Relaxed structures from a DFT study of an ordered monolayer of the carboxylic acid C19H38O2 (R-COOH → RCOO* + ½ H2, R = octadecyl) on bare Cu(100)

They can include metastable forms, forms that only their symmetry keeps from distorting, and reference structures, such as a clean host or a free molecule. Many lattices were held, and may come from another functional. Learned potentials proposed many of the starting structures, and made any amorphous part.

A slab (38 C, 24 Cu, 74 H and 4 O atoms), relaxed in rev-vdW-DF2 with the first 12 atoms held:
140
Lattice="2.5175 7.5525 0 -5.035 0 0 0 0 48" pbc="T T F"
Cu -3.776 1.259 1
Cu -1.259 1.259 1
Cu -1.259 3.776 1
Cu 1.259 3.776 1
Cu -1.259 6.294 1
Cu 1.259 6.294 1
Cu -2.518 0 2.78
Cu 0 0 2.78
Cu -2.518 2.518 2.78
Cu 0 2.518 2.78
Cu -2.517 5.035 2.78
Cu 0 5.035 2.78
Cu -3.753 1.26 4.639
Cu -1.243 3.763 4.643
Cu 1.239 3.774 4.631
Cu -1.237 6.295 4.631
Cu 1.247 6.303 4.633
Cu -1.278 1.266 4.65
Cu -2.523 5.067 6.371
Cu -2.495 7.528 6.388
Cu -2.489 0.022 6.514
Cu -0.016 2.46 6.455
Cu -2.512 2.589 6.464
Cu -0.006 5.008 6.476
O 0.203 2.01 8.348
O -2.744 2.896 8.388
O 0.028 5.121 8.432
O -0.074 7.387 8.482
C -3.782 2.422 8.954
C -0.052 6.24 9.041
C -3.802 2.347 10.464
C -0.094 6.182 10.55
H -4.376 1.444 10.735
H -1.806 1.564 10.663
H -3.156 5.291 10.686
H 0.62 3.2 10.814
H -0.658 5.279 10.838
H -1.912 3.299 10.91
H 1.86 7.048 10.924
H -0.627 7.065 10.936
C -2.429 2.347 11.13
C 1.315 6.115 11.16
C -2.535 2.127 12.64
C 1.241 5.904 12.673
H -3.093 1.187 12.83
H -0.568 1.264 12.898
H -1.828 5.03 12.91
H 0.679 4.97 12.873
H -3.151 2.928 13.092
H 0.64 6.715 13.127
H -0.635 3 13.21
H -1.883 6.77 13.217
C -1.191 2.053 13.361
C -2.441 5.826 13.374
C -1.329 1.776 14.859
C -2.573 5.553 14.872
H -1.885 0.828 15.001
H -3.13 4.606 15.018
H -4.395 0.918 15.122
H -0.604 4.694 15.13
H -1.956 2.561 15.323
H 1.838 6.34 15.336
H 0.555 2.644 15.482
H -0.688 6.421 15.488
C 0.005 1.689 15.599
C -1.238 5.466 15.607
C -0.149 1.371 17.087
C -1.393 5.15 17.094
H -0.692 0.412 17.2
H -1.937 4.191 17.206
H -3.207 0.533 17.357
H 0.582 4.309 17.365
H -0.793 2.135 17.562
H -2.036 5.915 17.568
H -3.318 2.253 17.739
H 0.473 6.031 17.745
C -3.856 1.289 17.839
C -0.066 5.067 17.845
C -4.017 0.951 19.321
C -0.23 4.731 19.327
H -0.765 3.765 19.425
H -2.033 7.537 19.419
H -2.035 0.127 19.59
H -3.283 3.907 19.6
H 0.365 1.704 19.802
H -0.884 5.485 19.805
H -2.161 1.843 19.986
H 1.624 5.623 19.995
C -2.691 0.874 20.077
C 1.094 4.654 20.085
C -2.852 0.523 21.556
C 0.93 4.302 21.563
H -0.856 7.101 21.646
H 0.408 3.328 21.651
H -2.115 3.496 21.834
H 1.658 7.273 21.826
H -3.516 1.263 22.041
H 0.266 5.043 22.048
H -1.008 1.433 22.231
H -2.261 5.209 22.239
C -1.527 0.457 22.314
C -2.781 4.234 22.322
C -1.689 0.095 23.79
C -2.946 3.872 23.798
H -3.461 2.894 23.878
H 0.315 6.669 23.872
H -0.951 3.08 24.074
H -2.208 6.862 24.064
H -2.36 0.828 24.277
H 1.418 4.605 24.284
H 0.142 1.016 24.486
H -1.113 4.788 24.493
C -0.367 0.034 24.555
C -1.626 3.808 24.564
C -1.801 3.432 26.035
C 1.979 7.208 26.026
H -2.309 2.449 26.099
H 1.473 6.224 26.091
H 0.196 2.652 26.329
H -1.057 6.431 26.317
H -1.223 0.375 26.514
H -2.486 4.153 26.52
H -3.754 0.581 26.746
C -0.49 3.371 26.816
H 0.017 4.355 26.76
C -1.743 7.15 26.805
H -1.186 1.997 28.327
C -0.677 2.978 28.283
H -2.433 5.777 28.32
C -1.925 6.759 28.273
H -3.693 2.211 28.585
H 0.094 5.991 28.571
H -1.362 3.695 28.77
H 2.426 7.475 28.761
C -0.611 6.691 29.046
H -2.637 0.125 29.08
C 0.635 2.909 29.061
H 1.125 3.896 29.101
H 0.476 2.573 30.098
H -0.766 6.36 30.086

A slab (38 C, 24 Cu, 74 H and 4 O atoms), relaxed in rev-vdW-DF2 with the first 12 atoms held:
140
Lattice="2.5175 7.5525 0 -5.035 0 0 0 0 48" pbc="T T F"
Cu -3.776 1.259 1
Cu -1.259 1.259 1
Cu -1.259 3.776 1
Cu 1.259 3.776 1
Cu -1.259 6.294 1
Cu 1.259 6.294 1
Cu -2.518 0 2.78
Cu 0 0 2.78
Cu -2.518 2.518 2.78
Cu 0 2.518 2.78
Cu -2.517 5.035 2.78
Cu 0 5.035 2.78
Cu -3.76 1.258 4.641
Cu -1.248 3.76 4.642
Cu 1.239 3.774 4.629
Cu -1.24 6.299 4.634
Cu 1.247 6.305 4.639
Cu -1.285 1.262 4.652
Cu -0.028 2.471 6.448
Cu -2.52 5.069 6.373
Cu -2.506 7.535 6.4
Cu -2.5 0.018 6.524
Cu -2.523 2.586 6.47
Cu 0 5.008 6.469
O 0.171 1.976 8.331
O -2.775 2.858 8.398
O 0.012 5.09 8.421
O -0.115 7.355 8.494
C -3.816 2.373 8.951
C -0.086 6.202 9.041
C -3.842 2.262 10.459
C -0.136 6.119 10.548
H -1.845 1.48 10.633
H -4.413 1.35 10.702
H -3.212 5.194 10.653
H 0.577 3.102 10.832
H -0.72 5.221 10.813
H -1.954 3.205 10.944
H 1.829 6.941 10.962
H -0.653 7.003 10.952
C -2.47 2.244 11.127
C 1.27 6.007 11.159
C -2.579 1.968 12.627
C 1.189 5.739 12.662
H -3.129 1.018 12.782
H 0.632 4.795 12.825
H -0.607 1.11 12.865
H -1.874 4.871 12.879
H -3.202 2.747 13.107
H 0.582 6.529 13.143
H -0.686 2.835 13.231
H -1.944 6.599 13.244
C -1.236 1.88 13.35
C -2.495 5.646 13.367
C -1.377 1.556 14.838
H -1.928 0.601 14.95
C -2.632 5.323 14.855
H -3.179 4.366 14.969
H -4.439 0.7 15.082
H -0.655 4.476 15.097
H -2.01 2.322 15.324
H 1.768 6.089 15.34
H 0.502 2.416 15.482
H -0.757 6.193 15.497
C -0.044 1.456 15.576
C -1.298 5.23 15.591
H -0.737 0.142 17.148
C -0.195 1.104 17.056
C -1.45 4.877 17.069
H -1.989 3.913 17.16
H -3.252 0.262 17.303
H 0.529 4.039 17.318
H -0.84 1.857 17.55
H -2.098 5.627 17.563
H -3.364 1.973 17.721
H 0.414 5.75 17.736
C -3.901 1.007 17.802
C -0.122 4.783 17.816
C -4.057 0.639 19.277
C -0.282 4.414 19.29
H -0.815 3.445 19.368
H -2.071 7.222 19.357
H -3.335 3.583 19.546
H 0.445 7.364 19.529
H 0.323 1.379 19.774
H -0.937 5.155 19.787
C -2.73 0.549 20.029
H -2.201 1.52 19.955
C 1.043 4.321 20.045
H 1.575 5.291 19.972
C -2.891 0.173 21.501
C 0.878 3.945 21.516
H 0.35 2.973 21.587
H -0.902 6.753 21.573
H -2.171 3.124 21.779
H 1.612 6.903 21.763
H -3.552 0.909 21.998
H 0.217 4.681 22.012
H -1.042 1.057 22.194
H -2.309 4.83 22.212
C -1.569 0.084 22.26
C -2.835 3.857 22.277
C -3.009 3.474 23.745
C 0.775 7.255 23.73
H -3.532 2.499 23.808
H 0.25 6.281 23.793
H -1.022 2.66 24.025
H -2.275 6.44 24.015
H -2.413 0.434 24.222
H 1.357 4.204 24.239
H 0.094 0.593 24.447
C -1.694 3.389 24.518
H -1.171 4.365 24.46
C 2.088 7.171 24.505
H -2.399 2.023 26.037
C -1.882 3.002 25.984
H 1.376 5.808 26.024
C 1.896 6.785 25.971
H 0.109 2.205 26.287
H -1.151 5.983 26.278
H -2.563 3.726 26.469
H 1.216 7.512 26.455
H -3.836 0.131 26.724
H -0.061 3.905 26.728
C -0.576 2.925 26.774
C -1.836 6.704 26.765
C -0.777 2.524 28.236
C -2.042 6.3 28.225
H -1.287 1.543 28.271
H -2.558 5.322 28.256
H -0.036 5.511 28.548
H -3.801 1.747 28.557
H -1.467 3.239 28.72
H 2.306 7.017 28.71
C 0.528 2.452 29.025
C -0.739 6.217 29.017
H 1.023 3.436 29.064
H -0.239 7.199 29.062
H 0.36 2.121 30.062
H -0.911 5.883 30.053

A slab (38 C, 24 Cu, 74 H and 4 O atoms), relaxed in rev-vdW-DF2 with the first 12 atoms held:
140
Lattice="5.035 0 0 0 7.5525 0 0 0 48" pbc="T T F"
Cu 1.259 1.259 1
Cu 3.776 1.259 1
Cu 1.259 3.776 1
Cu 3.776 3.776 1
Cu 1.259 6.294 1
Cu 3.776 6.294 1
Cu 0 0 2.78
Cu 2.518 0 2.78
Cu 0 2.518 2.78
Cu 2.518 2.518 2.78
Cu 0 5.035 2.78
Cu 2.518 5.035 2.78
Cu 1.235 1.258 4.613
Cu 3.778 1.259 4.628
Cu 1.26 6.294 4.627
Cu 3.752 6.295 4.612
Cu 1.286 3.789 4.651
Cu 3.804 3.765 4.651
Cu 2.433 0.023 6.415
Cu 2.564 2.521 6.423
Cu 0.044 5.032 6.423
Cu 4.951 7.531 6.416
Cu 0.032 2.521 6.469
Cu 2.548 5.032 6.468
O 2.386 1.437 8.179
O 4.901 6.119 8.177
O 0.337 2.373 8.435
O 2.85 5.186 8.433
C 1.362 1.784 8.89
C 3.876 5.773 8.888
H 1.245 0.321 10.391
C 1.397 1.418 10.358
C 3.913 6.137 10.356
H 3.767 7.235 10.392
H 2.42 1.594 10.73
H 4.415 2.068 10.717
H 1.893 5.495 10.713
H 4.935 5.955 10.728
C 0.359 2.127 11.222
C 2.872 5.429 11.218
H 0.602 3.206 11.277
H 3.111 4.35 11.27
H 0.026 0.456 12.551
C 0.268 1.534 12.627
C 2.783 6.017 12.626
H 2.541 7.096 12.555
H 3.287 2.224 12.985
H 0.769 5.323 12.982
H 1.256 1.586 13.123
H 3.772 5.963 13.12
C 4.262 2.22 13.511
C 1.744 5.326 13.508
H 4.535 3.284 13.648
H 2.019 4.262 13.641
H 3.814 0.49 14.73
H 1.293 7.05 14.735
C 4.095 1.552 14.876
C 1.576 5.988 14.876
H 2.088 2.265 15.239
H 4.604 5.273 15.236
H 0.037 1.536 15.398
H 2.553 6.003 15.398
C 3.059 2.231 15.77
C 0.541 5.303 15.766
H 3.35 3.286 15.936
H 0.832 4.247 15.925
H 2.576 0.483 16.952
H 0.061 7.044 16.96
C 2.872 1.537 17.119
C 0.355 5.988 17.12
H 0.864 2.249 17.493
H 3.381 5.276 17.487
H 3.844 1.498 17.648
H 1.326 6.021 17.65
C 1.839 2.216 18.018
C 4.355 5.304 18.014
H 2.131 3.272 18.179
H 4.646 4.247 18.169
H 1.366 0.472 19.211
H 3.882 7.042 19.215
C 1.661 1.527 19.371
C 4.176 5.986 19.371
H 2.171 5.269 19.747
H 4.691 2.242 19.751
H 2.637 1.493 19.894
H 0.117 6.017 19.894
C 0.633 2.211 20.272
C 3.148 5.299 20.269
H 0.926 3.267 20.428
H 3.441 4.242 20.422
H 0.165 0.471 21.473
H 2.681 7.036 21.473
C 0.459 1.527 21.629
C 2.973 5.979 21.626
H 3.49 2.246 22.004
H 0.968 5.264 22.002
H 3.949 6.008 22.149
H 1.435 1.497 22.151
C 4.465 2.212 22.528
C 1.944 5.294 22.525
H 4.76 3.267 22.687
H 2.237 4.238 22.682
H 3.989 0.47 23.721
H 1.473 7.034 23.724
C 4.286 1.525 23.882
C 1.768 5.978 23.881
H 2.283 2.243 24.268
H 4.798 5.263 24.265
H 0.227 1.488 24.404
H 2.744 6.011 24.402
C 3.261 2.208 24.786
C 0.741 5.294 24.784
H 3.557 3.263 24.947
H 1.035 4.239 24.94
H 2.792 0.463 25.976
H 0.278 7.037 25.98
C 3.091 1.516 26.139
C 0.574 5.982 26.139
H 1.096 2.246 26.537
H 3.612 5.255 26.533
H 4.072 1.475 26.652
H 1.555 6.017 26.652
C 2.074 2.196 27.055
C 4.589 5.301 27.052
H 2.379 3.245 27.229
H 4.891 4.25 27.222
H 1.592 0.439 28.215
H 4.108 7.054 28.217
C 1.893 1.486 28.399
C 4.409 6.006 28.398
H 4.923 2.235 28.804
H 2.402 5.257 28.799
H 2.867 1.434 28.921
H 0.347 6.055 28.921
C 0.867 2.165 29.304
C 3.381 5.325 29.301
H 1.179 3.19 29.563
H 3.693 4.299 29.557
H 0.723 1.61 30.245
H 3.236 5.878 30.243

A slab (38 C, 28 Cu, 74 H and 4 O atoms), relaxed in rev-vdW-DF2 with the first 14 atoms held:
144
Lattice="-7.5525 2.5175 0 -2.5175 -5.035 0 0 0 48" pbc="T T F"
Cu -3.776 -3.776 1
Cu -8.811 -1.259 1
Cu -6.294 -1.259 1
Cu -3.776 -1.259 1
Cu -1.259 -1.259 1
Cu -6.294 1.259 1
Cu -3.776 1.259 1
Cu -7.553 -2.517 2.78
Cu -5.035 -2.518 2.78
Cu -2.518 -2.518 2.78
Cu -7.553 0 2.78
Cu -5.035 0 2.78
Cu -2.518 0 2.78
Cu 0 0 2.78
Cu -6.299 -3.765 4.625
Cu -3.769 -3.763 4.617
Cu -8.803 -1.25 4.629
Cu -6.305 1.251 4.643
Cu -3.797 -1.271 4.65
Cu -1.251 -1.282 4.651
Cu -6.269 -1.248 4.66
Cu -2.515 -0.026 6.327
Cu -7.566 -2.506 6.367
Cu -7.551 2.502 6.447
Cu -5.069 -2.517 6.51
Cu -2.52 -2.485 6.476
Cu -7.539 0.006 6.484
Cu -4.981 0.045 6.511
O -2.69 -3.747 8.106
O -4.82 -3.071 8.442
O -7.373 -0.165 8.43
O -5.113 0.036 8.483
C -3.806 -3.754 8.774
C -6.247 -0.162 9.033
H -1.632 -0.652 9.503
C -1.37 0.333 9.949
H -2.876 -4.825 10.371
H -7.686 -2.028 10.544
C -6.263 -0.408 10.528
H -3.353 0.954 10.52
H -8.412 -0.432 10.737
H -5.38 -1.022 10.771
C -7.549 -1.049 11.042
H -6.099 0.574 11.017
C -2.397 0.709 11.016
H -4.58 -3.409 11.539
H -3.035 -1.294 11.508
C -2.609 -0.415 12.033
H -1.633 -0.746 12.44
H -9.013 -2.812 12.633
C -7.542 -1.225 12.558
H -2.14 -3.702 12.8
H -4.472 0.396 12.785
H -6.689 -1.864 12.859
H -7.37 -0.241 13.039
C -8.838 -1.823 13.103
C -3.527 -0.015 13.19
H -4.317 -1.991 13.576
H -3.055 0.813 13.757
C -3.847 -1.164 14.146
C -8.834 -1.979 14.622
H -2.905 -1.576 14.559
H -7.788 1.472 14.719
H -3.43 -4.453 14.877
H -7.979 -2.616 14.923
H -5.702 -0.322 14.878
H -8.656 -0.989 15.088
C -0.057 -0.053 15.179
C -4.77 -0.754 15.294
H -5.607 -2.717 15.655
H -4.291 0.058 15.876
C -5.127 -1.904 16.236
H -4.198 -2.338 16.657
C -7.597 2.319 16.7
H -1.508 -1.788 16.806
H -6.981 -1.05 16.957
H -2.192 -0.162 16.962
H -6.738 1.688 17.002
H -2.387 -4.239 17.159
C -1.333 -0.794 17.264
C -6.054 -1.487 17.379
H -6.904 -3.444 17.739
H -5.572 -0.676 17.961
C -6.418 -2.634 18.32
H -5.49 -3.074 18.739
C -1.319 -0.935 18.785
H -2.781 -2.526 18.894
H -8.269 -1.777 19.048
H -3.467 -0.901 19.045
H -8.012 0.953 19.088
H -1.146 0.06 19.241
C -2.608 -1.531 19.35
C -7.34 -2.214 19.465
H -5.665 0.863 19.829
H -6.855 -1.403 20.044
C -5.181 1.674 20.409
H -4.252 1.238 20.827
C -2.596 -1.669 20.871
H -4.063 -3.257 20.977
H -9.55 -2.505 21.137
H -4.744 -1.63 21.13
H -1.738 -2.3 21.176
H -2.422 -0.674 21.326
C -3.887 -2.262 21.434
C -8.621 -2.943 21.554
H -6.948 0.133 21.912
H -8.137 -2.134 22.136
C -6.464 0.942 22.495
H -5.535 0.504 22.912
C -3.876 -2.402 22.955
H -5.339 -3.993 23.07
H -6.024 -2.367 23.214
H -0.763 -0.723 23.225
H -3.017 -3.032 23.26
H -3.702 -1.406 23.411
C -5.165 -2.995 23.521
C -7.386 1.358 23.641
H -8.23 -0.601 23.997
H -6.902 2.167 24.223
C -7.743 0.206 24.58
C -5.152 -3.126 25.043
H -6.811 -0.234 24.989
H -4.105 0.327 25.17
H -4.294 -3.756 25.349
H -7.299 -3.079 25.314
H -2.039 -1.465 25.326
H -4.972 -2.128 25.491
C -6.441 -3.711 25.619
C -1.106 -1.902 25.734
H -1.953 -3.856 26.083
H -0.622 -1.094 26.318
C -9.008 -0.543 26.669
H -8.073 -0.989 27.058
C -3.906 1.194 27.142
H -5.41 -0.38 27.287
H -3.054 0.557 27.442
H -3.3 -2.212 27.469
H -6.064 1.265 27.454
H -6.233 -2.847 27.589
C -5.206 0.62 27.706
C -2.352 -2.643 27.833
H -2.601 -3.498 28.482
H -1.858 -1.88 28.458
H -5.168 0.521 28.802

A slab (38 C, 28 Cu, 74 H and 4 O atoms), relaxed in rev-vdW-DF2 with the first 14 atoms held:
144
Lattice="-7.5525 2.5175 0 -2.5175 -5.035 0 0 0 48" pbc="T T F"
Cu -3.776 -3.776 1
Cu -8.811 -1.259 1
Cu -6.294 -1.259 1
Cu -3.776 -1.259 1
Cu -1.259 -1.259 1
Cu -6.294 1.259 1
Cu -3.776 1.259 1
Cu -7.553 -2.517 2.78
Cu -5.035 -2.518 2.78
Cu -2.518 -2.518 2.78
Cu -7.553 0 2.78
Cu -5.035 0 2.78
Cu -2.518 0 2.78
Cu 0 0 2.78
Cu -3.748 -1.274 4.625
Cu -6.304 -1.247 4.62
Cu -3.784 1.259 4.606
Cu -3.758 -3.795 4.655
Cu -8.818 -1.278 4.663
Cu -1.271 -1.25 4.659
Cu -6.299 1.291 4.659
Cu -5.01 -2.509 6.337
Cu -7.557 -0.005 6.381
Cu -5.094 -0.019 6.405
Cu -2.54 0.03 6.45
Cu -7.513 -2.495 6.512
Cu -2.51 -2.51 6.528
Cu -0.03 -0.036 6.521
O -3.96 0.08 8.077
O -2.479 -4.908 8.483
O -6.978 -2.78 8.462
O -2.15 -2.664 8.479
C -4.066 1.117 8.851
C -2.161 -3.81 9.049
H -3.844 -1.255 10.194
H -5.086 -4.158 10.319
C -3.677 0.892 10.29
C -9.265 -1.35 10.499
H -8.162 -1.244 10.467
H -6.77 1.535 10.636
H -5.32 -0.448 10.748
C -4.216 -0.437 10.836
H -6.526 -3.282 10.892
H -2.087 -2.969 11.02
C -9.657 -2.638 11.22
H -0.689 -0.221 11.215
H -4.067 -2.825 12.227
C -3.809 -0.674 12.288
H -2.703 -0.69 12.356
C -9.147 -2.725 12.659
H -8.04 -2.671 12.669
H -6.761 0.152 12.743
H -5.473 -1.947 12.839
C -4.365 -1.973 12.869
H -4.136 0.177 12.916
H -9.496 -1.849 13.241
H -8.194 0.986 13.345
C -7.086 1.022 13.348
H -4.148 -4.384 14.251
H -2.793 -2.255 14.324
C -3.901 -2.233 14.301
H -6.788 -1.305 14.806
C -6.587 0.851 14.783
H -5.479 0.863 14.795
H -5.548 -3.512 14.884
C -4.44 -3.532 14.896
H -4.196 -1.382 14.945
H -8.198 -0.443 15.426
C -7.089 -0.441 15.431
H -6.904 1.72 15.394
C -3.952 -3.785 16.322
H -2.843 -3.802 16.329
H -1.671 -0.902 16.286
H -6.817 -2.812 16.849
C -6.594 -0.658 16.861
H -5.486 -0.663 16.871
H -3.07 -0.033 16.923
C -1.962 -0.049 16.928
H -4.242 -2.932 16.966
C -7.112 -1.955 17.486
H -8.22 -1.946 17.481
H -6.896 0.202 17.491
H -1.701 -2.445 18.328
C -1.466 -0.292 18.353
H -0.357 -0.307 18.355
C -6.616 -2.19 18.913
H -5.508 -2.202 18.919
H -4.329 0.691 18.893
H -3.099 -1.572 18.964
C -1.991 -1.588 18.968
H -1.754 0.564 18.994
C -7.138 -3.487 19.532
H -5.729 1.56 19.529
H -6.91 -1.333 19.55
C -1.493 -1.826 20.393
H -9.28 -1.462 20.376
H -7.937 0.676 20.395
H -4.354 -0.843 20.937
H -5.533 -3.737 20.962
H -3.126 -3.106 21.01
C -2.018 -3.121 21.013
H -1.782 -0.969 21.032
C -4.124 1.31 20.958
H -6.933 -2.869 21.597
H -5.753 0.026 21.575
C -4.644 0.013 21.576
H -7.963 -0.851 22.438
C -9.071 -0.836 22.438
H -6.788 2.045 22.437
H -4.377 -2.378 22.993
C -4.145 -0.223 23.001
H -3.036 -0.238 23.003
H -3.15 -4.628 23.067
H -1.806 -2.492 23.073
C -9.594 -2.126 23.068
H -5.777 -1.502 23.621
C -4.669 -1.517 23.626
H -4.434 0.635 23.638
H -7.984 -2.366 24.492
C -9.093 -2.348 24.495
H -6.817 0.535 24.509
H -4.414 -3.893 25.079
H -3.066 -1.763 25.059
C -4.174 -1.74 25.054
H -9.376 -1.48 25.122
H -0.655 -1.096 25.142
C -7.099 1.403 25.137
H -5.816 -3.003 25.678
C -4.709 -3.021 25.695
H -4.458 -0.872 25.679
H -5.484 1.163 26.549
H -6.846 -0.984 26.593
C -6.59 1.183 26.562
H -3.123 -3.254 27.143
C -4.229 -3.227 27.132
H -1.99 -0.357 27.179
C -7.121 -0.102 27.195
H -6.868 2.051 27.188
H -8.222 -0.083 27.264
H -4.517 -2.35 27.74
C -2.264 0.533 27.769
H -3.366 0.564 27.824
H -6.726 -0.25 28.212
H -1.882 0.389 28.791

A slab (38 C, 28 Cu, 74 H and 4 O atoms), relaxed in rev-vdW-DF2 with the first 14 atoms held:
144
Lattice="-7.5525 2.5175 0 -2.5175 -5.035 0 0 0 48" pbc="T T F"
Cu -3.776 -3.776 1
Cu -8.811 -1.259 1
Cu -6.294 -1.259 1
Cu -3.776 -1.259 1
Cu -1.259 -1.259 1
Cu -6.294 1.259 1
Cu -3.776 1.259 1
Cu -7.553 -2.517 2.78
Cu -5.035 -2.518 2.78
Cu -2.518 -2.518 2.78
Cu -7.553 0 2.78
Cu -5.035 0 2.78
Cu -2.518 0 2.78
Cu 0 0 2.78
Cu -3.757 -3.769 4.643
Cu -1.266 -1.27 4.631
Cu -6.296 1.249 4.617
Cu -3.77 1.252 4.622
Cu -3.797 -1.266 4.664
Cu -8.815 -1.238 4.655
Cu -6.271 -1.242 4.652
Cu -7.556 -2.488 6.343
Cu -2.496 -0.012 6.363
Cu -5.083 -2.553 6.483
Cu -10.063 -2.513 6.456
Cu -2.519 -2.532 6.5
Cu -7.539 -0.028 6.466
Cu -4.99 0.021 6.522
O -7.391 1.186 8.119
O -4.975 -2.512 8.438
O -2.705 -2.438 8.458
O -5.225 0.621 8.457
C -6.308 1.153 8.839
C -3.849 -2.35 9.018
H -9.67 -2.437 10.144
H -7.192 -1.975 10.213
C -6.417 1.778 10.215
H -2.3 -0.55 10.405
C -3.894 -1.999 10.488
H -4.734 -1.296 10.616
C -7.627 -2.772 10.844
H -4.367 1.444 10.84
H -6.89 1.009 10.86
H -4.179 -2.912 11.045
H -1.785 -2.143 10.956
C -2.603 -1.404 11.039
C -7.854 -2.263 12.273
H -8.645 -1.487 12.265
H -6.22 -0.842 12.345
H -3.639 -4.586 12.483
C -2.773 -0.953 12.486
H -3.578 -0.193 12.539
H -8.254 -3.089 12.894
H -5.798 -2.453 12.932
C -6.603 -1.692 12.944
H -3.128 -1.803 13.102
H -0.708 -1.151 13.105
C -1.504 -0.38 13.11
C -6.834 -1.227 14.384
H -7.646 -0.473 14.401
H -5.215 0.211 14.439
H -5.036 -4.143 14.532
C -1.723 0.12 14.536
H -2.589 -3.517 14.565
H -7.204 -2.078 14.989
H -4.772 -1.394 15.027
C -5.584 -0.64 15.045
C -2.985 -4.343 15.188
H -9.743 -2.598 15.201
H -2.115 -0.709 15.158
C -5.809 -0.173 16.485
H -6.62 0.581 16.504
H -4.185 1.26 16.53
C -3.225 -3.837 16.608
H -4.023 -3.068 16.594
H -1.584 -2.428 16.651
H -6.177 -1.023 17.093
H -3.747 -0.343 17.128
C -4.557 0.414 17.141
H -3.621 -4.665 17.23
C -1.976 -3.261 17.269
H -8.73 -1.512 17.277
H -5.672 -2.718 18.62
C -4.783 0.889 18.577
H -5.592 1.647 18.59
C -2.216 -2.766 18.693
H -3.019 -2.002 18.688
H -8.14 1.176 18.74
C -6.049 -3.561 19.233
H -5.157 0.044 19.188
H -2.724 0.715 19.226
H -2.603 -3.601 19.311
H -7.713 -0.427 19.347
C -8.519 0.333 19.352
C -6.279 -3.079 20.667
H -7.089 -2.323 20.674
H -4.656 -1.646 20.712
C -1.202 -1.705 20.783
H -2.014 -0.951 20.791
H -7.139 2.253 20.831
H -4.22 -3.247 21.318
C -5.03 -2.49 21.325
H -4.136 1.112 21.281
H -1.574 -2.55 21.396
H -6.694 0.65 21.425
C -7.507 1.402 21.439
C -5.265 -2.01 22.758
H -6.073 -1.252 22.764
H -3.642 -0.576 22.815
H -8.642 -1.728 22.941
H -1.001 0.105 22.889
C -7.742 1.868 22.874
H -5.641 -2.854 23.369
H -3.207 -2.181 23.408
C -4.017 -1.425 23.42
C -9.014 -2.584 23.539
H -8.115 1.017 23.478
H -5.684 1.697 23.521
C -4.254 -0.959 24.857
H -5.063 -0.202 24.869
H -2.635 0.479 24.935
H -2.513 -3.894 24.995
C -9.255 -2.132 24.978
H -7.639 -0.693 25.073
H -4.632 -1.809 25.458
H -2.196 -1.133 25.509
C -3.008 -0.38 25.529
H -7.199 -2.309 25.631
H -7.116 2.046 25.57
C -8.013 -1.558 25.658
C -3.247 0.07 26.971
H -4.058 0.822 26.988
H -4.131 -3.521 27.075
H -1.512 -2.887 27.127
C -8.255 -1.124 27.104
H -6.623 0.32 27.226
H -3.62 -0.788 27.562
C -1.997 0.644 27.635
H -8.63 -1.988 27.684
H -1.187 -0.104 27.671
H -6.194 -1.307 27.795
C -7.004 -0.559 27.774
H -4.715 -4.063 28.667
H -7.201 -0.248 28.811

A slab (19 C, 16 Cu, 37 H and 2 O atoms), relaxed in rev-vdW-DF2 with the first 8 atoms held:
74
Lattice="5.035 0 0 0 5.035 0 0 0 48" pbc="T T F"
Cu 1.259 1.259 1
Cu 3.776 1.259 1
Cu 1.259 3.776 1
Cu 3.776 3.776 1
Cu 0 0 2.78
Cu 2.518 0 2.78
Cu 0 2.518 2.78
Cu 2.518 2.518 2.78
Cu 1.259 1.273 4.628
Cu 3.781 1.277 4.631
Cu 1.27 3.766 4.65
Cu 3.767 3.755 4.664
Cu 5.021 5.034 6.337
Cu 2.536 2.542 6.47
Cu 0.013 2.563 6.55
Cu 2.523 5.006 6.454
O 2.38 1.309 8.086
O 0.277 2.021 8.507
C 1.278 1.29 8.775
H 2.968 4.172 9.483
H 0.488 4.535 9.55
C 1.183 0.29 9.902
C 2.509 4.706 10.337
H 3.216 0.476 10.609
H 0.665 0.779 10.745
H 4.183 2.666 11.183
H 1.666 2.914 11.21
C 2.337 3.741 11.51
C 3.661 3.172 12.02
H 4.321 4.007 12.328
H 1.819 4.257 12.344
H 0.349 1.183 12.947
H 2.856 1.353 12.878
C 3.489 2.205 13.192
C 4.808 1.677 13.756
H 2.926 2.71 14.002
H 0.398 2.527 14.09
H 3.987 4.884 14.576
H 1.468 4.695 14.661
C 4.62 0.694 14.912
C 0.897 0.152 15.474
H 4.049 1.188 15.723
H 1.53 0.995 15.813
H 0.068 3.36 16.286
H 2.579 3.154 16.366
C 0.705 4.2 16.625
C 2.018 3.651 17.182
H 0.139 4.693 17.44
H 2.656 4.492 17.514
H 1.188 1.828 18.007
H 3.702 1.622 18.077
C 1.827 2.669 18.338
C 3.141 2.12 18.892
H 3.779 2.961 19.224
H 1.266 3.166 19.153
H 2.31 0.299 19.718
H 4.821 0.086 19.795
C 2.949 1.14 20.05
C 4.261 0.589 20.607
H 4.902 1.43 20.934
H 2.386 1.639 20.863
H 3.432 3.805 21.436
H 0.915 3.613 21.533
C 4.065 4.65 21.769
C 0.34 4.111 22.34
H 3.494 0.115 22.576
H 0.969 4.958 22.675
H 4.563 2.284 23.163
H 2.063 2.113 23.289
C 0.148 3.135 23.5
C 1.468 2.62 24.068
H 4.604 3.631 24.3
H 2.081 3.448 24.458
H 1.309 1.902 24.888
